Relaxed crystal structures

LuB3O6 (P63/mmc), relaxed in PBE:
{"group": "P6_3/mmc", "cell": {"a": 7.549, "c": 6.257}, "sites": [["Lu", "2a", 0, 0, 0], ["B", "6h", 0.2268, 0.4536, 0.25], ["O", "6h", 0.1225, 0.245, 0.25], ["O", "6h", 0.4394, 0.8788, 0.25]]}

LuBO3 (P212121), relaxed in PBE:
{"group": "P2_12_12_1", "cell": {"a": 4.064, "b": 4.656, "c": 10.704}, "sites": [["Lu", "4a", 0.225, 0.8255, 0.866], ["B", "4a", 0.6756, 0.3096, 0.928], ["O", "4a", 0.815, 0.2125, 0.0522], ["O", "4a", 0.7416, 0.62, 0.9148], ["O", "4a", 0.7637, 0.1358, 0.8194]]}

LuBO3 (Pnma), relaxed in PBE:
{"group": "Pnma", "cell": {"a": 6.331, "b": 8.208, "c": 4.546}, "sites": [["Lu", "4a", 0, 0, 0], ["B", "4c", 0.1335, 0.25, 0.4812], ["O", "4c", 0.0399, 0.25, 0.2074], ["O", "8d", 0.182, 0.1031, 0.6181]]}

LaBO3 (P212121), no spin, relaxed in PBE:
{"group": "P2_12_12_1", "cell": {"a": 4.535, "b": 7.004, "c": 8.839}, "sites": [["La", "4a", 0.7926, 0.0068, 0.0106], ["B", "4a", 0.7836, 0.6343, 0.2488], ["O", "4a", 0.0382, 0.5292, 0.2292], ["O", "4a", 0.6323, 0.7037, 0.1243], ["O", "4a", 0.688, 0.6629, 0.3983]]}
